Relaxed structures from a DFT study of atomic Cl adsorbed on AlN(10-10), with one OH on each top Al and one H on each top N

They can include metastable forms and reference structures, such as a clean host or a free molecule. Learned potentials proposed many of the starting structures, and made any amorphous part.

A slab (Al48ClH24N48O12, net moment 1 μB), relaxed in r2SCAN+rVV10 with the first 66 atoms held:
133
Lattice="10.556 0 0 -4.6852 8.7729 0 0 0 30" pbc="T T F"
H 3.759 1.331 5
H 6.495 2.793 5.001
H -1.322 4.256 5
H 1.415 5.717 5.001
H 4.154 7.18 5
H -3.665 8.642 5.001
O 1.744 0.235 5.521
O 4.482 1.697 5.521
O 7.219 3.159 5.521
O -0.599 4.622 5.521
O 2.139 6.083 5.521
O 4.877 7.546 5.521
H 8.129 1.276 6.295
H 0.311 2.738 6.295
H 3.049 4.2 6.295
H 5.787 5.662 6.295
H -2.032 7.125 6.295
H 0.706 8.587 6.295
Al 1.382 0.71 7.15
N 8.305 0.917 7.241
Al 4.12 2.172 7.15
N 0.487 2.38 7.241
Al 6.857 3.634 7.15
N 3.225 3.842 7.241
Al -0.961 5.096 7.15
N 5.963 5.304 7.241
Al 1.777 6.558 7.15
N -1.856 6.766 7.241
Al 4.515 8.021 7.15
N 0.882 8.228 7.241
Al 6.636 0.75 8.088
N 3.014 0.944 8.072
Al -1.182 2.212 8.088
N 5.751 2.406 8.072
Al 1.556 3.675 8.088
N 8.489 3.868 8.072
Al 4.293 5.137 8.088
N 0.671 5.33 8.072
Al -3.525 6.599 8.088
N 3.409 6.792 8.072
Al -0.787 8.061 8.088
N -4.409 8.254 8.072
N 6.924 0.212 9.869
Al 2.738 1.462 9.861
N -0.894 1.675 9.868
Al 5.475 2.924 9.861
N 1.844 3.137 9.868
Al -2.343 4.386 9.861
N 4.582 4.599 9.869
Al 0.395 5.848 9.861
N -3.237 6.061 9.869
Al 3.133 7.31 9.861
N -0.499 7.523 9.869
Al -4.685 8.772 9.861
Al 5.278 0.001 10.768
N 1.645 0.212 10.762
Al 8.015 1.463 10.768
N 4.383 1.675 10.762
Al 0.197 2.925 10.768
N 7.121 3.137 10.762
Al 2.935 4.387 10.768
N -0.697 4.599 10.762
Al 5.673 5.849 10.768
N 2.041 6.061 10.762
Al -2.145 7.311 10.768
N 4.778 7.523 10.762
Al 1.369 0.731 12.553
N 8.295 0.944 12.555
Al 4.104 2.193 12.553
N 0.475 2.406 12.557
Al 6.845 3.657 12.551
N 3.21 3.867 12.557
Al -0.974 5.118 12.553
N 5.95 5.33 12.555
Al 1.763 6.58 12.553
N -1.866 6.793 12.56
Al 4.502 8.042 12.552
N 0.867 8.254 12.56
Al 6.648 0.734 13.448
N 5.753 2.406 13.448
N 3.41 6.791 13.449
N 3.015 0.941 13.456
Al -1.169 2.193 13.459
Al 1.565 3.655 13.46
N -2.064 3.866 13.451
Al 4.304 5.117 13.455
N 0.671 5.332 13.457
Al 7.041 6.58 13.456
Al -0.778 8.04 13.467
N -4.409 8.255 13.453
Al -0.007 0.02 15.236
N 6.93 0.214 15.231
Al 2.725 1.483 15.238
N -0.894 1.674 15.247
Al 5.465 2.951 15.228
N 1.84 3.137 15.245
Al -2.353 4.408 15.231
N 4.578 4.6 15.239
Al 0.384 5.864 15.24
N 7.317 6.059 15.235
Al 3.127 7.329 15.227
N -0.499 7.523 15.271
N 1.662 0.186 16.084
N 4.402 1.654 16.069
N 7.136 3.112 16.074
N -0.684 4.574 16.084
N 2.057 6.039 16.077
N 4.794 7.497 16.078
Al 0.607 8.771 16.136
Al 8.025 1.445 16.156
Al 0.207 2.901 16.176
Al 2.946 4.361 16.166
Al 5.683 5.821 16.166
Al -2.152 7.281 16.182
H 1.474 0.535 17.033
H 4.202 1.956 17.032
H 6.929 3.459 17.019
H -0.888 4.918 17.031
H 1.887 6.347 17.04
H 4.6 7.828 17.029
O 8.157 0.857 17.789
O 0.378 2.316 17.796
O 3.098 3.811 17.794
O 5.865 5.237 17.785
O -2.033 6.631 17.783
O 1.032 8.265 17.787
H 1.788 8.751 18.177
H 1.089 2.684 18.332
H 3.814 4.151 18.341
H 6.597 5.622 18.282
H 8.827 1.246 18.362
H -1.639 7.178 18.474
Cl 4.011 0.468 19.13

A slab (Al48ClH24N48O12, net moment 1 μB), relaxed in r2SCAN+rVV10 with the first 66 atoms held:
133
Lattice="10.556 0 0 -4.6852 8.7729 0 0 0 30" pbc="T T F"
H 3.759 1.331 5
H 6.495 2.793 5.001
H -1.322 4.256 5
H 1.415 5.717 5.001
H 4.154 7.18 5
H -3.665 8.642 5.001
O 1.744 0.235 5.521
O 4.482 1.697 5.521
O 7.219 3.159 5.521
O -0.599 4.622 5.521
O 2.139 6.083 5.521
O 4.877 7.546 5.521
H 8.129 1.276 6.295
H 0.311 2.738 6.295
H 3.049 4.2 6.295
H 5.787 5.662 6.295
H -2.032 7.125 6.295
H 0.706 8.587 6.295
Al 1.382 0.71 7.15
N 8.305 0.917 7.241
Al 4.12 2.172 7.15
N 0.487 2.38 7.241
Al 6.857 3.634 7.15
N 3.225 3.842 7.241
Al -0.961 5.096 7.15
N 5.963 5.304 7.241
Al 1.777 6.558 7.15
N -1.856 6.766 7.241
Al 4.515 8.021 7.15
N 0.882 8.228 7.241
Al 6.636 0.75 8.088
N 3.014 0.944 8.072
Al -1.182 2.212 8.088
N 5.751 2.406 8.072
Al 1.556 3.675 8.088
N 8.489 3.868 8.072
Al 4.293 5.137 8.088
N 0.671 5.33 8.072
Al -3.525 6.599 8.088
N 3.409 6.792 8.072
Al -0.787 8.061 8.088
N -4.409 8.254 8.072
N 6.924 0.212 9.869
Al 2.738 1.462 9.861
N -0.894 1.675 9.868
Al 5.475 2.924 9.861
N 1.844 3.137 9.868
Al -2.343 4.386 9.861
N 4.582 4.599 9.869
Al 0.395 5.848 9.861
N -3.237 6.061 9.869
Al 3.133 7.31 9.861
N -0.499 7.523 9.869
Al -4.685 8.772 9.861
Al 5.278 0.001 10.768
N 1.645 0.212 10.762
Al 8.015 1.463 10.768
N 4.383 1.675 10.762
Al 0.197 2.925 10.768
N 7.121 3.137 10.762
Al 2.935 4.387 10.768
N -0.697 4.599 10.762
Al 5.673 5.849 10.768
N 2.041 6.061 10.762
Al -2.145 7.311 10.768
N 4.778 7.523 10.762
Al 1.367 0.731 12.552
N 8.294 0.944 12.56
Al 4.107 2.194 12.552
N 0.472 2.405 12.56
Al 6.845 3.656 12.553
N 3.215 3.868 12.555
Al -0.976 5.117 12.553
N 5.951 5.33 12.557
Al 1.764 6.581 12.551
N -1.87 6.791 12.557
Al 4.501 8.042 12.553
N 0.87 8.255 12.555
N 3.015 0.942 13.449
Al 1.568 3.658 13.448
N 0.672 5.331 13.449
Al 6.646 0.731 13.456
Al 9.383 2.191 13.467
N 5.752 2.407 13.453
N 8.49 3.865 13.456
Al 4.306 5.117 13.459
Al 7.041 6.58 13.46
N 3.411 6.79 13.451
Al -0.777 8.041 13.455
N -4.41 8.257 13.457
Al 10.545 0.015 15.24
N 6.922 0.211 15.235
Al 2.732 1.48 15.227
Al 5.469 2.944 15.236
N 1.849 3.138 15.231
Al 8.201 4.407 15.238
N 4.581 4.598 15.247
Al 0.385 5.875 15.228
N 7.315 6.061 15.245
Al 3.123 7.332 15.231
N -0.502 7.524 15.239
N -0.894 1.674 15.271
N 1.662 0.191 16.078
N 4.399 1.648 16.078
Al 0.212 2.922 16.136
N 7.137 3.111 16.084
N -0.678 4.578 16.069
N 2.056 6.037 16.074
N 4.791 7.498 16.084
Al 8.009 1.432 16.181
Al 2.945 4.37 16.156
Al 5.683 5.825 16.176
Al -2.134 7.285 16.166
Al 0.603 8.745 16.166
H 1.491 0.498 17.04
H 4.205 1.98 17.029
H 6.95 3.459 17.032
H -0.879 4.881 17.032
H 1.849 6.383 17.019
H 4.588 7.842 17.031
O 8.128 0.783 17.783
O 0.637 2.415 17.787
O 3.077 3.782 17.789
O 5.854 5.241 17.796
O -1.983 6.734 17.794
O 0.785 8.162 17.786
H 1.392 2.901 18.178
H 6.566 5.609 18.331
H -1.268 7.072 18.342
H 1.518 8.547 18.282
H 3.747 4.171 18.361
H 8.521 1.33 18.475
Cl -1.069 3.393 19.129
